Relaxed structures: Fd-3m C(111) on P63/mmc MgMoN2(0001)

8 cells of C(111) on 6 of MgMoN2(0001), with [10-1] along [1-100]; the film is strained by +0.0% and +0.0% in the plane and +0.1% along its normal. The learned potential PET-MAD placed the film on the substrate, for up to three pairs of terminations. DFT then relaxed up to 6 Å on each side of the interface, with the rest of the substrate held and the rest of the film rigid, and the same atoms of each slab alone.

The strained slab of Fd-3m C(111) alone (C112H8), relaxed in r2SCAN+rVV10:
120
Lattice="0 5.0339 0 -8.7189 0 0 0 0 28" pbc="T T F"
C -8.053 1.24 7.184
C -3.693 1.24 7.184
C -5.872 2.499 7.184
C -1.513 2.498 7.184
C -8.053 3.758 7.182
C -3.693 3.758 7.183
C -5.875 5.016 7.182
C -1.515 5.016 7.183
C -6.599 3.757 7.448
C -2.239 3.756 7.45
C -4.421 5.016 7.449
C -0.061 5.016 7.449
C -6.599 1.242 7.45
C -2.24 1.24 7.453
C -4.418 2.499 7.451
C -0.059 2.499 7.451
C -6.593 1.239 9.138
C -2.233 1.241 9.14
C -4.415 2.5 9.138
C -0.053 2.497 9.138
C -6.594 3.756 9.137
C -2.233 3.758 9.14
C -4.414 5.017 9.138
C -0.052 5.014 9.139
C -5.14 1.242 9.621
C -0.779 1.239 9.621
C -7.318 2.497 9.621
C -2.961 2.499 9.621
C -5.141 3.759 9.621
C -0.779 3.756 9.621
C -7.318 5.015 9.622
C -2.96 5.016 9.621
C -5.138 1.24 11.178
C -0.778 1.24 11.178
C -7.317 2.498 11.178
C -2.958 2.498 11.178
C -5.138 3.757 11.178
C -0.778 3.757 11.178
C -7.317 5.015 11.178
C -2.958 5.015 11.178
C -8.044 1.24 11.692
C -3.684 1.24 11.692
C -5.864 2.498 11.692
C -1.505 2.498 11.692
C -8.044 3.757 11.692
C -3.684 3.757 11.692
C -5.864 5.015 11.692
C -1.505 5.015 11.692
C -8.044 1.24 13.236
C -3.684 1.24 13.236
C -5.864 2.498 13.236
C -1.505 2.498 13.236
C -8.044 3.757 13.236
C -3.684 3.757 13.236
C -5.864 5.015 13.236
C -1.505 5.015 13.236
C -6.591 1.24 13.75
C -2.231 1.24 13.75
C -4.411 2.498 13.75
C -0.052 2.498 13.75
C -6.591 3.757 13.75
C -2.231 3.757 13.75
C -4.411 5.015 13.75
C -0.052 5.015 13.75
C -6.591 1.24 15.293
C -2.231 1.24 15.293
C -4.411 2.498 15.293
C -0.052 2.498 15.293
C -6.591 3.757 15.293
C -2.231 3.757 15.293
C -4.411 5.015 15.293
C -0.052 5.015 15.293
C -5.138 1.24 15.807
C -0.778 1.24 15.807
C -7.317 2.498 15.807
C -2.958 2.498 15.807
C -5.138 3.757 15.807
C -0.778 3.757 15.807
C -7.317 5.015 15.807
C -2.958 5.015 15.807
C -5.137 1.239 17.344
C -0.778 1.239 17.344
C -7.317 2.498 17.344
C -2.958 2.498 17.344
C -5.137 3.756 17.344
C -0.778 3.756 17.344
C -7.317 5.014 17.344
C -2.958 5.014 17.344
C -8.043 1.239 17.857
C -3.684 1.239 17.857
C -5.864 2.498 17.857
C -1.504 2.498 17.857
C -8.043 3.756 17.857
C -3.684 3.756 17.857
C -5.864 5.015 17.857
C -1.504 5.015 17.857
C -8.043 1.239 19.398
C -3.683 1.239 19.398
C -5.863 2.498 19.398
C -1.504 2.498 19.398
C -8.043 3.756 19.398
C -3.683 3.756 19.398
C -5.863 5.014 19.398
C -1.504 5.014 19.398
C -6.59 1.239 19.882
C -2.23 1.239 19.882
C -4.41 2.498 19.882
C -0.051 2.498 19.882
C -6.59 3.756 19.882
C -2.23 3.756 19.882
C -4.41 5.014 19.882
C -0.051 5.014 19.882
H -6.589 1.239 20.982
H -2.229 1.239 20.982
H -4.409 2.498 20.982
H -0.05 2.498 20.982
H -6.589 3.756 20.982
H -2.229 3.756 20.982
H -4.409 5.015 20.982
H -0.05 5.015 20.982
